Relaxed point defects in Pr5As2O10Cl (C2/m)

Each is one defect in a periodic cell, named by the atoms that it adds and removes. Nearby atoms may have rearranged, and its site needn't be the most stable one. Unless it was free, the lattice is the bulk crystal's, which may come from another functional.

O in place of one As atom (As7Cl4O41Pr20, charge -4, atomic moments summing to 0.8 μB), loosely relaxed in r2SCAN:
72
Lattice="4.1287 -5.7384 -8.1793 4.1287 5.7384 -8.1793 8.4781 0 8.1473" pbc="T T T"
Pr 8.26 0.024 -16.287
Cl 6.445 -0.203 -11.888
Pr 11.502 0.09 -10.869
Pr 5.385 -2.823 -10.516
Pr 5.347 2.939 -10.466
O 9.581 -1.515 -10.325
O 9.534 1.509 -10.223
Pr 7.811 -0.029 -9.147
O 12.233 -1.375 -9.03
O 12.16 1.493 -9.04
O 6.073 -4.298 -8.879
O 6.04 1.453 -8.855
O 5.961 -1.486 -8.749
Pr 10.359 2.898 -8.186
Pr 4.161 0.039 -8.112
O 4.398 3.524 -7.548
O 8.613 -1.43 -7.442
O 14.582 -1.362 -7.365
O 8.542 1.437 -7.44
Pr 12.849 0.076 -7.289
Pr 6.583 3.001 -7.063
Pr 6.648 -3.125 -6.907
O 4.681 -4.238 -6.422
O 11.135 1.534 -6.177
O 11.236 -1.494 -6.15
O 4.959 -1.378 -6.055
O 4.922 1.218 -6.113
Pr 2.954 -2.913 -5.83
Pr 9.205 0.004 -5.771
Pr 3.033 2.94 -5.806
As 11.572 -2.849 -4.999
As 11.559 2.813 -4.97
O 7.342 -5.115 -4.925
O 13.318 -2.862 -4.874
As 5.246 -0.033 -4.911
O 7.022 0.072 -4.862
O 13.31 2.641 -4.898
O 5.207 3.769 -4.886
Cl 8.343 3.144 -4.193
Cl 8.487 -2.467 -3.82
O 3.418 -2.852 -3.322
O 9.791 0.256 -3.252
As 5.191 2.917 -3.324
O 9.753 -5.519 -3.178
As 5.175 -2.903 -3.236
As 11.552 0.118 -3.183
O 3.47 2.563 -3.198
Pr 7.561 0.024 -2.378
O 5.552 -1.568 -2.064
O 11.818 -1.276 -2.082
O 11.798 4.477 -2.087
O 11.917 -4.329 -2.021
O 11.876 1.389 -1.959
O 5.729 1.511 -1.986
Pr 9.976 -2.863 -1.146
Pr 3.848 0.099 -1.139
Pr 10.083 2.955 -0.96
O 2.118 -1.335 -0.871
O 8.262 1.452 -0.677
O 8.148 -1.377 -0.645
Pr 6.333 2.898 -0.075
O 10.573 -4.273 0.576
O 10.777 -1.454 0.607
O 4.527 1.458 0.64
O 4.478 -1.36 0.682
O 10.737 1.438 0.724
Pr 8.933 0.017 1.087
O 7.14 1.586 1.972
O 7.187 -1.578 2.059
Pr 5.139 0.061 2.398
Cl 10.462 -0.144 3.798
As 7.371 0.11 4.977

Cl in place of one O atom (As8Cl5O39Pr20, charge +1), loosely relaxed in r2SCAN:
72
Lattice="4.1287 -5.7384 -8.1793 4.1287 5.7384 -8.1793 8.4781 0 8.1473" pbc="T T T"
Pr 8.258 -0.001 -16.341
O 11.135 -0.115 -13.199
As 9.362 -0.014 -13.146
Pr 11.645 -0.005 -10.624
Pr 5.347 -2.848 -10.535
O 9.782 -1.599 -10.237
O 9.615 1.508 -10.232
Pr 8.067 -0.213 -9.25
Cl 6.019 1.48 -9.004
O 12.323 -1.44 -8.931
O 12.26 1.393 -8.907
O 5.985 -4.251 -8.812
O 6.058 -1.439 -8.822
O 5.978 4.306 -8.816
Pr 10.394 2.836 -8.218
O 8.668 -1.47 -7.471
O 8.568 1.379 -7.468
Pr 13.033 -0.036 -7.161
Pr 6.726 -2.864 -7.056
Pr 6.817 3.035 -6.86
O 11.26 -1.538 -6.176
O 4.915 1.319 -6.19
O 11.251 1.541 -6.179
O 4.921 -4.429 -6.139
O 4.84 -1.367 -6.142
O 4.858 4.392 -6.115
Pr 2.936 -2.973 -5.803
Pr 9.276 -0.005 -5.76
Pr 2.921 2.867 -5.764
As 11.562 -2.861 -4.996
O 7.006 -0.055 -4.998
As 5.238 -0.003 -5.012
As 11.536 2.893 -5.046
O 13.324 -2.893 -4.916
Cl 14.651 0.057 -4.457
Cl 8.418 2.856 -4.186
Cl 8.331 -2.879 -4.111
Cl 2.087 0.1 -3.809
O 3.368 -2.827 -3.286
As 5.137 -2.875 -3.208
O 9.733 0.01 -3.225
As 11.511 0.034 -3.196
As 5.223 2.821 -3.213
O 3.464 2.991 -3.194
Pr 13.704 3.237 -2.654
Pr 7.48 -0.055 -2.432
O 11.849 -4.347 -2.061
O 11.839 1.384 -2.059
O 11.76 4.492 -2.056
O 5.481 -1.556 -2.034
O 11.836 -1.316 -2.031
O 5.521 1.497 -2.044
Pr 9.98 -2.903 -1.147
Pr 3.701 0.009 -1.056
Pr 10.029 2.809 -1.089
O 8.123 -1.452 -0.72
O 8.168 1.36 -0.724
Pr 6.377 2.812 -0.006
Pr 12.428 -0.126 0.054
O 10.737 -4.313 0.59
O 10.76 4.22 0.636
O 10.686 -1.523 0.658
O 4.455 -1.397 0.705
O 4.453 1.423 0.686
O 10.701 1.386 0.715
Pr 8.833 -0.066 1.043
O 6.996 -1.528 1.995
O 7.116 1.534 2.01
Pr 5.134 0.057 2.404
O 9.183 -2.661 3.1
O 5.589 0.11 4.919
As 7.35 0.094 4.949

Cl in place of one Pr atom (As8Cl5O40Pr19, charge +2), loosely relaxed in r2SCAN:
72
Lattice="4.1287 -5.7384 -8.1793 4.1287 5.7384 -8.1793 8.4781 0 8.1473" pbc="T T T"
As 9.238 0.003 -13.439
O 10.722 -0.055 -12.762
Cl 7.309 0.025 -12.246
Pr 11.615 0.039 -10.532
O 9.567 -1.533 -10.21
O 9.557 1.583 -10.216
Pr 7.898 0.006 -9.151
O 6.018 -4.289 -8.894
O 5.99 -1.437 -8.909
O 5.995 1.435 -8.854
O 12.194 -1.394 -8.765
O 12.251 1.438 -8.78
O 6.101 4.299 -8.843
O 8.58 1.499 -7.468
O 8.555 -1.48 -7.447
Pr 6.653 -2.761 -7.144
Pr 13.013 0.013 -7.071
Pr 6.692 2.791 -7.085
O 4.853 -4.349 -6.18
O 4.853 -1.34 -6.198
O 4.813 4.384 -6.214
O 11.142 -1.419 -6.114
O 4.913 1.329 -6.145
O 11.171 1.476 -6.105
Pr 9.243 0.039 -5.743
As 11.605 -2.758 -5.015
O 6.963 -0.171 -4.99
As 5.217 -0.036 -5.014
As 11.608 2.822 -4.997
O 13.385 -2.411 -4.91
O 13.379 2.467 -4.846
Cl 8.247 2.66 -4.156
Cl 8.4 -3.085 -3.763
O 9.768 -0.055 -3.312
O 3.399 -2.541 -3.199
As 11.523 -0.003 -3.209
O 3.361 2.624 -3.182
As 5.133 2.836 -3.151
As 5.175 -2.769 -3.141
O 9.743 5.34 -2.544
Pr 13.72 -2.856 -2.435
Pr 7.496 0.023 -2.447
Pr 13.792 2.835 -2.398
O 11.824 -4.412 -2.133
O 11.804 1.345 -2.056
O 12.061 4.396 -2.129
O 11.825 -1.33 -2.024
O 5.481 1.521 -1.967
O 5.492 -1.472 -1.93
Pr 3.487 0.016 -1.705
Pr 9.978 2.993 -1.215
Pr 9.992 -2.87 -1.136
O 8.161 -1.393 -0.795
O 8.178 1.478 -0.831
Pr 12.541 0.021 -0.056
Pr 6.426 -2.855 0.016
Pr 6.4 2.898 0.001
O 10.704 -1.43 0.635
O 10.731 1.485 0.612
O 10.757 4.307 0.607
O 10.777 -4.268 0.655
O 4.407 1.232 0.795
O 4.477 -1.256 0.868
Pr 8.833 0.047 0.954
Cl 5.096 0.022 1.554
O 7.444 -1.698 1.922
O 7.395 1.745 1.922
Pr 11.313 -2.772 2.331
Pr 11.325 2.811 2.312
Cl 10.307 0.066 3.911
As 7.182 -0.072 4.968
Pr 8.402 0.016 7.981

Cl in place of one Pr atom (As8Cl5O40Pr19, charge +4), loosely relaxed in r2SCAN:
72
Lattice="4.1287 -5.7384 -8.1793 4.1287 5.7384 -8.1793 8.4781 0 8.1473" pbc="T T T"
As 9.435 -0.027 -13.555
O 10.967 -0.134 -12.905
Cl 7.457 -0.037 -12.359
Pr 5.377 2.855 -10.564
Pr 5.377 -2.889 -10.503
Pr 11.611 0.054 -10.52
O 9.649 -1.519 -10.252
O 9.637 1.569 -10.275
Pr 7.91 0.002 -9.224
O 5.991 1.395 -8.957
O 6.165 4.173 -8.979
O 6.088 -4.195 -8.859
O 6.029 -1.401 -8.912
O 12.351 -1.349 -8.815
O 12.347 1.475 -8.827
Pr 10.417 -2.849 -8.168
Cl 15.985 0.03 -7.902
O 8.617 -1.38 -7.479
O 8.588 1.42 -7.5
Pr 6.762 -2.792 -7.157
Pr 6.743 2.839 -7.221
Pr 12.799 0.085 -7.036
O 11.155 -1.471 -6.169
O 4.853 -1.317 -6.217
O 4.911 1.334 -6.196
O 11.087 1.544 -6.161
O 4.971 4.281 -6.169
O 5.029 -4.262 -6.041
Pr 3.001 -2.808 -5.812
Pr 9.183 0.017 -5.74
Pr 3.014 2.826 -5.745
O 13.401 2.496 -5.204
O 13.414 -2.548 -5.087
As 11.642 -2.766 -5.014
O 6.935 -0.094 -4.954
As 5.179 -0.007 -5.033
As 11.646 2.834 -5.042
Cl 8.413 -3.203 -3.994
Cl 8.486 2.691 -3.894
O 3.414 -2.702 -3.397
O 3.42 2.668 -3.315
As 5.206 -2.773 -3.223
As 11.487 -0.042 -3.206
As 5.212 2.829 -3.197
O 9.731 -0.293 -3.138
Pr 7.398 0.053 -2.466
O 11.711 -4.263 -2.146
O 11.933 -1.341 -2.056
O 11.761 1.314 -2.072
O 5.474 -1.491 -2.01
O 5.509 1.553 -1.996
O 11.822 4.255 -2.032
Pr 9.89 -2.608 -1.355
Pr 9.922 2.767 -1.204
Pr 3.691 0.029 -0.98
O 8.071 -1.359 -0.762
O 8.123 1.436 -0.741
Pr 12.628 0.011 -0.086
Pr 6.253 -2.81 -0.007
O 10.934 -4.449 0.576
O 10.687 -1.508 0.595
O 10.718 1.56 0.665
O 10.91 4.536 0.651
O 4.467 -1.389 0.796
O 4.492 1.457 0.771
Pr 8.855 0.027 0.963
O 7.184 -1.527 2.025
O 7.187 1.583 2.057
Pr 5.2 0.045 2.39
Cl 9.286 -0.032 4.089
O 5.804 -0.173 4.778
As 7.357 -0.041 5.383

Cl in place of one Pr atom (As8Cl5O40Pr19, charge -2), loosely relaxed in r2SCAN:
72
Lattice="4.1287 -5.7384 -8.1793 4.1287 5.7384 -8.1793 8.4781 0 8.1473" pbc="T T T"
As 9.127 0.031 -13.152
O 10.827 0.074 -12.794
Cl 6.192 -0.026 -11.771
Pr 11.628 0.023 -10.557
Pr 5.379 2.805 -10.577
O 9.596 -1.524 -10.213
O 9.614 1.559 -10.196
Pr 7.856 0.008 -9.196
O 5.904 -4.294 -8.948
O 6.082 4.281 -8.874
O 6.003 -1.471 -8.848
O 12.218 -1.412 -8.785
O 5.976 1.442 -8.82
O 12.263 1.434 -8.79
O 8.571 1.513 -7.467
O 8.573 -1.361 -7.448
Pr 6.753 -2.932 -7.174
Pr 13 -0.014 -7.096
Pr 6.686 2.883 -7.119
O 4.883 -4.381 -6.196
O 4.873 -1.324 -6.183
O 4.844 4.413 -6.173
O 11.147 -1.469 -6.115
O 4.933 1.341 -6.145
O 11.19 1.5 -6.117
Pr 2.939 -2.843 -5.824
Pr 9.248 0.049 -5.775
As 11.603 -2.848 -5.045
O 13.378 -2.587 -4.967
O 6.99 -0.102 -4.973
As 5.227 -0.029 -5.005
As 11.633 2.879 -5.031
O 13.394 2.602 -4.901
Cl 8.364 2.65 -3.91
Cl 8.437 -3.014 -3.745
O 3.451 -2.768 -3.294
O 9.769 -0.09 -3.303
As 5.2 2.921 -3.254
As 5.224 -2.85 -3.198
As 11.529 -0.011 -3.241
O 3.426 2.694 -3.239
Pr 13.783 -2.808 -2.463
Pr 7.539 0.007 -2.473
O 9.777 5.398 -2.527
O 5.65 1.541 -2.22
O 11.853 -4.404 -2.114
O 11.807 1.336 -2.08
O 12.075 4.373 -2.096
O 5.545 -1.514 -2.043
O 11.838 -1.335 -2.045
Pr 3.707 0.142 -1.308
Pr 9.987 2.989 -1.183
Pr 10.014 -2.907 -1.12
O 8.204 -1.406 -0.789
O 8.215 1.44 -0.809
Pr 12.595 0.001 -0.053
Pr 6.394 -2.82 0.002
Pr 6.308 2.828 -0.003
O 4.373 1.616 0.221
O 4.608 -1.239 0.502
O 10.765 -1.466 0.616
O 10.789 1.487 0.605
O 10.741 4.302 0.627
O 10.757 -4.3 0.656
Pr 8.884 0.035 0.963
O 7.446 -1.668 1.876
Cl 3.904 -0.574 1.949
O 7.382 1.681 1.878
Pr 11.405 2.849 2.317
Cl 10.392 0.027 3.784
As 7.243 -0.07 5.016
Pr 8.5 -0.008 8.094

Cl in place of one Pr atom (As8Cl5O40Pr19, charge -4), loosely relaxed in r2SCAN:
72
Lattice="4.1287 -5.7384 -8.1793 4.1287 5.7384 -8.1793 8.4781 0 8.1473" pbc="T T T"
As 8.955 0.007 -13.204
O 10.636 0.015 -12.969
Cl 6.146 0.004 -11.567
Pr 11.717 0.01 -10.832
Pr 5.38 -2.793 -10.526
Pr 5.363 2.808 -10.531
O 9.552 -1.531 -10.264
O 14.048 0.072 -10.252
O 9.551 1.54 -10.264
Pr 7.878 0.007 -9.136
O 12.165 -1.447 -8.978
O 12.146 1.445 -8.957
O 5.975 -4.307 -8.852
O 5.956 4.32 -8.862
O 6.029 -1.477 -8.741
O 6.02 1.489 -8.749
Pr 4.159 -0.001 -8.189
O 8.61 -1.427 -7.429
O 8.603 1.433 -7.423
Pr 12.907 -0.004 -7.318
Pr 6.784 -3.009 -7.068
Pr 6.776 3.014 -7.078
O 4.726 -4.374 -6.244
O 11.203 -1.469 -6.152
O 11.2 1.463 -6.151
O 4.732 4.383 -6.242
O 4.846 -1.332 -6.149
O 4.855 1.332 -6.145
Pr 9.265 -0.001 -5.765
As 11.639 -2.858 -5.072
As 11.632 2.853 -5.072
As 5.2 -0.004 -5.005
O 6.971 -0.019 -5.028
O 13.384 -2.565 -4.841
O 13.378 2.562 -4.84
Cl 8.334 -2.734 -3.887
Cl 8.331 2.678 -3.882
As 5.179 -2.878 -3.262
O 3.406 -2.713 -3.313
O 9.791 -0.016 -3.292
O 3.415 2.717 -3.322
As 5.187 2.888 -3.265
As 11.556 -0.002 -3.245
Pr 7.518 -0.004 -2.528
O 5.583 -1.521 -2.165
O 5.586 1.528 -2.168
O 12.036 -4.313 -2.096
O 11.847 -1.334 -2.069
O 11.835 1.336 -2.069
O 11.996 4.341 -2.119
Pr 9.977 -2.974 -1.206
Pr 9.98 2.958 -1.193
Pr 3.758 0.005 -1.115
O 8.2 -1.424 -0.869
O 8.201 1.415 -0.866
Pr 6.291 -2.797 -0.037
Pr 6.295 2.803 -0.04
O 4.406 -1.524 0.39
O 4.42 1.525 0.402
O 10.784 -1.483 0.536
O 10.782 1.478 0.541
O 10.641 -4.28 0.631
O 10.652 4.282 0.621
Pr 8.906 -0.007 0.874
O 7.584 -1.761 1.782
O 7.581 1.753 1.784
Pr 11.349 -2.817 2.292
Pr 11.354 2.822 2.288
Cl 5.181 -0.067 3.229
Cl 10.364 -0.003 3.623
As 7.212 0.03 5.075
Pr 8.437 0.009 8.063

Cl in place of one Pr atom (As8Cl5O40Pr19, charge +1, atomic moments summing to 0.8 μB), loosely relaxed in r2SCAN:
72
Lattice="4.1287 -5.7384 -8.1793 4.1287 5.7384 -8.1793 8.4781 0 8.1473" pbc="T T T"
As 9.339 -0.009 -13.262
O 11.011 -0.056 -13.022
Cl 6.58 0.084 -12.05
Pr 11.643 0.034 -10.627
Pr 5.334 2.795 -10.545
O 9.598 -1.51 -10.261
O 9.567 1.561 -10.265
Pr 7.847 0.002 -9.214
O 6.043 -4.288 -8.881
O 5.964 -1.453 -8.842
O 12.199 -1.397 -8.817
O 5.975 1.439 -8.795
O 12.256 1.424 -8.827
O 6.108 4.285 -8.828
O 8.55 -1.486 -7.487
O 8.576 1.496 -7.505
Pr 6.652 -2.793 -7.098
Pr 13.006 0.006 -7.101
Pr 6.687 2.817 -7.053
O 4.838 -1.35 -6.165
O 4.865 -4.389 -6.123
O 11.154 -1.441 -6.136
O 4.91 1.327 -6.115
O 11.189 1.497 -6.123
O 4.827 4.397 -6.146
Pr 9.247 0.034 -5.786
As 11.558 -2.81 -5.029
O 6.978 -0.182 -5.011
As 5.227 -0.043 -4.997
As 11.554 2.882 -5.015
O 13.335 -2.569 -4.92
O 13.325 2.673 -4.865
Cl 8.242 2.648 -4.173
Cl 8.376 -3.026 -3.752
O 9.772 -0.046 -3.337
As 5.179 -2.773 -3.166
O 3.412 -2.512 -3.172
As 11.529 -0.004 -3.221
O 3.381 2.666 -3.178
As 5.15 2.839 -3.178
O 9.778 5.358 -2.556
Pr 7.522 0.011 -2.456
Pr 13.747 -2.829 -2.432
O 11.863 -4.413 -2.084
O 11.801 1.338 -2.055
O 12.088 4.384 -2.074
O 5.537 -1.488 -1.951
O 11.821 -1.329 -2.026
O 5.503 1.53 -1.985
Pr 3.507 -0.013 -1.653
Pr 10.006 2.997 -1.193
Pr 10.011 -2.88 -1.118
O 8.189 -1.392 -0.782
O 8.202 1.47 -0.83
Pr 6.425 -2.876 -0.021
Pr 12.537 0.019 -0.023
Pr 6.397 2.907 -0.033
O 10.74 1.495 0.636
O 10.75 4.312 0.621
O 10.764 -4.28 0.663
O 10.714 -1.451 0.667
O 4.423 1.236 0.747
O 4.476 -1.242 0.773
Pr 8.84 0.045 0.969
Cl 5.174 0.015 1.435
O 7.316 -1.645 1.895
O 7.306 1.704 1.894
Pr 11.343 2.851 2.344
Pr 11.335 -2.834 2.37
Cl 10.371 0.093 3.949
As 7.248 -0.076 5.016
Pr 8.453 0.007 8.084

Cl in place of one Pr atom (As8Cl5O40Pr19, charge +3, atomic moments summing to 0.8 μB), loosely relaxed in r2SCAN:
72
Lattice="4.1287 -5.7384 -8.1793 4.1287 5.7384 -8.1793 8.4781 0 8.1473" pbc="T T T"
As 9.375 -0.022 -13.556
O 10.902 -0.097 -12.885
Cl 7.406 -0.03 -12.361
Pr 5.367 2.921 -10.552
Pr 5.357 -2.948 -10.506
Pr 11.587 0.047 -10.481
O 9.647 -1.529 -10.226
O 9.639 1.575 -10.239
Pr 7.886 0.005 -9.226
O 6.006 -1.412 -8.919
O 5.974 1.412 -8.95
O 6.158 4.188 -8.925
O 6.096 -4.203 -8.842
O 12.324 -1.367 -8.771
O 12.336 1.468 -8.783
Pr 10.416 -2.866 -8.153
Cl 15.946 0.029 -7.983
O 8.594 -1.39 -7.487
O 8.574 1.421 -7.5
Pr 6.728 2.828 -7.19
Pr 6.737 -2.796 -7.149
Pr 12.799 0.065 -7.01
O 11.125 -1.479 -6.162
O 4.86 -1.314 -6.207
O 4.908 1.322 -6.183
O 11.076 1.536 -6.157
O 4.926 4.267 -6.142
O 4.966 -4.259 -6.049
Pr 2.966 -2.733 -5.765
Pr 9.168 0.013 -5.741
Pr 2.98 2.754 -5.723
O 13.38 2.474 -5.179
O 13.389 -2.517 -5.094
As 11.623 -2.763 -4.997
O 6.951 -0.097 -4.956
As 5.192 -0.013 -5.011
As 11.631 2.815 -5.019
Cl 8.402 -3.125 -4.005
Cl 8.448 2.682 -3.945
O 3.426 -2.759 -3.336
O 3.423 2.732 -3.275
As 5.205 -2.781 -3.196
O 9.742 -0.234 -3.177
As 11.503 -0.035 -3.217
As 5.203 2.828 -3.177
Pr 7.421 0.041 -2.449
O 11.709 -4.311 -2.24
O 11.823 4.311 -2.167
O 11.922 -1.345 -2.07
O 11.781 1.324 -2.088
O 5.479 -1.492 -1.982
O 5.509 1.543 -1.974
Pr 9.909 -2.674 -1.334
Pr 9.932 2.818 -1.245
Pr 3.688 0.028 -0.969
O 8.098 -1.373 -0.751
O 8.145 1.443 -0.743
Pr 12.622 0.011 -0.096
Pr 6.263 -2.811 0.017
O 10.927 -4.444 0.59
O 10.703 -1.525 0.56
O 10.729 1.585 0.601
O 10.904 4.523 0.629
O 4.462 -1.39 0.835
O 4.478 1.441 0.814
Pr 8.896 0.03 0.99
O 7.19 -1.522 2.065
O 7.187 1.567 2.088
Pr 5.184 0.036 2.443
Cl 10.233 -0.023 3.741
O 5.554 -0.173 4.942
As 7.269 -0.037 5.108

Cl in place of one Pr atom (As8Cl5O40Pr19, charge -1, atomic moments summing to 0.8 μB), loosely relaxed in r2SCAN:
72
Lattice="4.1287 -5.7384 -8.1793 4.1287 5.7384 -8.1793 8.4781 0 8.1473" pbc="T T T"
As 9.131 0.054 -13.143
O 10.833 0.109 -12.799
Cl 6.193 0.013 -11.816
Pr 11.638 0.038 -10.562
Pr 5.383 2.798 -10.558
O 9.615 -1.52 -10.236
O 9.615 1.557 -10.201
Pr 7.849 0.016 -9.204
O 5.916 -4.303 -8.966
O 6.009 -1.481 -8.868
O 12.218 -1.416 -8.788
O 5.976 1.432 -8.8
O 12.265 1.425 -8.776
O 6.071 4.267 -8.838
O 8.574 -1.374 -7.468
O 8.574 1.505 -7.471
Pr 6.754 -2.935 -7.196
Pr 13.011 -0.028 -7.086
Pr 6.686 2.861 -7.089
O 4.882 -4.38 -6.202
O 4.884 -1.339 -6.196
O 11.142 -1.473 -6.12
O 4.928 1.335 -6.119
O 11.189 1.507 -6.091
O 4.845 4.411 -6.128
Pr 2.936 -2.845 -5.811
Pr 9.242 0.039 -5.785
As 11.606 -2.84 -5.038
O 13.378 -2.563 -4.975
As 5.229 -0.052 -5.005
O 6.993 -0.109 -4.971
As 11.614 2.903 -5.049
O 13.36 2.653 -4.872
Cl 8.33 2.674 -3.968
Cl 8.446 -3.008 -3.733
O 3.45 -2.74 -3.274
O 9.774 -0.073 -3.311
O 3.455 2.758 -3.298
As 5.222 -2.847 -3.197
As 11.534 -0.025 -3.24
As 5.212 2.912 -3.228
Pr 13.782 -2.814 -2.474
Pr 7.549 -0.014 -2.468
O 9.781 5.38 -2.532
O 5.619 1.532 -2.214
O 11.853 -4.414 -2.119
O 11.815 1.337 -2.102
O 12.084 4.368 -2.092
O 5.558 -1.519 -2.035
O 11.839 -1.342 -2.038
Pr 3.688 0.076 -1.317
Pr 9.988 2.981 -1.194
Pr 10.018 -2.908 -1.102
O 8.21 -1.411 -0.78
O 8.204 1.441 -0.817
Pr 6.388 -2.832 -0.013
Pr 0.022 -0.008 -0.041
Pr 12.594 -0.011 -0.05
Pr 6.327 2.834 0.015
O 4.39 1.583 0.19
O 4.598 -1.256 0.513
O 10.76 -1.468 0.637
O 10.789 1.483 0.583
O 10.748 4.3 0.611
O 10.754 -4.303 0.673
Pr 8.888 0.041 0.96
O 7.406 -1.647 1.869
Cl 3.901 -0.557 1.936
O 7.381 1.682 1.889
Pr 11.396 2.846 2.301
Cl 10.386 0.077 3.834
As 7.249 -0.086 5.027

Cl in place of one Pr atom (As8Cl5O40Pr19, charge -3, atomic moments summing to 0.8 μB), loosely relaxed in r2SCAN:
72
Lattice="4.1287 -5.7384 -8.1793 4.1287 5.7384 -8.1793 8.4781 0 8.1473" pbc="T T T"
As 9.111 0 -13.199
O 10.816 0.003 -13.041
Cl 6.213 0.003 -11.653
Pr 11.639 0.013 -10.747
Pr 5.388 -2.777 -10.568
Pr 5.367 2.791 -10.57
O 9.569 -1.525 -10.259
O 9.567 1.531 -10.264
O 13.984 0.092 -10.189
Pr 7.865 0.007 -9.157
O 5.939 -4.294 -8.88
O 12.155 -1.447 -8.943
O 12.126 1.446 -8.917
O 5.921 4.307 -8.895
O 6.02 -1.469 -8.775
O 6.01 1.479 -8.783
Pr 4.145 -0.003 -8.197
O 8.591 -1.424 -7.438
O 8.582 1.431 -7.433
Pr 12.936 -0.003 -7.299
Pr 6.764 -2.987 -7.088
Pr 6.753 2.993 -7.101
O 4.768 -4.393 -6.233
O 11.194 -1.453 -6.166
O 4.853 -1.331 -6.158
O 4.859 1.33 -6.153
O 11.192 1.447 -6.16
O 4.769 4.394 -6.237
Pr 9.256 0.001 -5.773
As 11.65 -2.818 -5.078
As 11.645 2.814 -5.075
As 5.193 -0.004 -5.004
O 6.965 -0.014 -5.003
O 13.399 -2.524 -4.884
O 13.396 2.526 -4.884
Cl 8.343 -2.774 -3.862
Cl 8.345 2.737 -3.861
As 5.183 -2.872 -3.254
O 3.413 -2.726 -3.316
O 9.775 -0.014 -3.284
O 3.424 2.727 -3.326
As 5.195 2.884 -3.256
As 11.541 -0.005 -3.242
Pr 7.504 -0.005 -2.509
O 12.023 -4.352 -2.222
O 11.956 4.363 -2.233
O 5.566 -1.525 -2.14
O 11.842 -1.342 -2.069
O 11.834 1.335 -2.069
O 5.573 1.529 -2.148
Pr 9.945 -2.933 -1.191
Pr 9.951 2.909 -1.183
Pr 3.74 0.003 -1.102
O 8.184 -1.423 -0.846
O 8.184 1.411 -0.844
Pr 6.268 -2.794 -0.008
Pr 6.278 2.799 -0.014
O 4.382 -1.504 0.437
O 4.397 1.512 0.435
O 10.687 -4.278 0.595
O 10.765 -1.477 0.553
O 10.765 1.47 0.557
O 10.693 4.276 0.584
Pr 8.888 -0.007 0.908
O 7.558 -1.762 1.807
O 7.561 1.756 1.807
Pr 11.368 -2.835 2.283
Pr 11.369 2.836 2.281
Cl 5.408 -0.035 3.275
Cl 10.276 -0.004 3.677
As 7.096 0.027 5.127
Pr 8.455 0.006 8.084

Cl in place of one As atom (As7Cl5O40Pr20, charge +2), relaxed in r2SCAN:
72
Lattice="4.1287 -5.7384 -8.1793 4.1287 5.7384 -8.1793 8.4781 0 8.1473" pbc="T T T"
Cl 9.415 0.002 -13.263
O 10.884 0.007 -13.085
Cl 6.397 0.002 -12.388
Pr 11.682 0 -10.496
O 9.7 -1.52 -10.314
O 9.703 1.516 -10.314
Pr 7.86 0.003 -9.351
O 6.003 -1.427 -8.893
O 6.002 1.426 -8.89
O 5.928 -4.262 -8.765
O 12.333 -1.41 -8.826
O 12.334 1.407 -8.823
O 5.925 4.261 -8.763
O 8.605 -1.4 -7.587
O 8.606 1.398 -7.581
Pr 6.794 -2.76 -7.129
Pr 6.791 2.757 -7.129
Pr 13.065 -0.004 -7.046
O 11.208 -1.542 -6.164
O 4.891 -1.348 -6.168
O 4.883 1.346 -6.163
O 11.21 1.537 -6.167
O 4.968 -4.553 -5.963
O 4.968 4.557 -5.96
Pr 9.274 -0.006 -5.829
As 11.508 -2.883 -5.006
As 5.256 -0.002 -5.014
O 7.027 0.011 -5.048
As 11.509 2.875 -5.005
O 13.281 -2.871 -4.942
O 13.281 2.87 -4.94
Cl 8.295 -2.989 -4.328
Cl 8.295 3.016 -4.316
Cl 2.076 -0.002 -4.001
O 9.737 0.005 -3.308
O 3.406 -2.872 -3.174
As 5.175 -2.829 -3.209
As 11.509 0.004 -3.22
As 5.175 2.826 -3.211
O 3.406 2.871 -3.177
Pr 7.493 -0.005 -2.454
Pr 13.784 -2.876 -2.401
Pr 13.786 2.876 -2.396
O 11.807 -4.412 -2.069
O 11.803 4.415 -2.075
O 5.516 -1.528 -2.022
O 11.818 -1.335 -2.049
O 11.819 1.338 -2.045
O 5.516 1.524 -2.025
Pr 10.042 -2.858 -1.064
Pr 10.043 2.853 -1.057
Pr 3.677 -0.004 -1.043
O 8.173 -1.42 -0.763
O 8.172 1.416 -0.768
Pr 6.319 -2.865 -0.038
Pr 12.605 0 -0.035
Pr 6.32 2.861 -0.038
O 10.825 -4.264 0.72
O 4.43 -1.411 0.69
O 10.719 -1.447 0.688
O 4.43 1.406 0.688
O 10.719 1.443 0.689
O 10.826 4.264 0.716
Pr 8.861 0.001 1.01
O 7.082 -1.532 1.98
O 7.082 1.527 1.976
Pr 11.34 -2.797 2.433
Pr 5.173 -0.001 2.36
Pr 11.339 2.799 2.429
O 5.578 0.01 4.903
As 7.345 0.005 4.924
Pr 8.42 -0.002 8.029
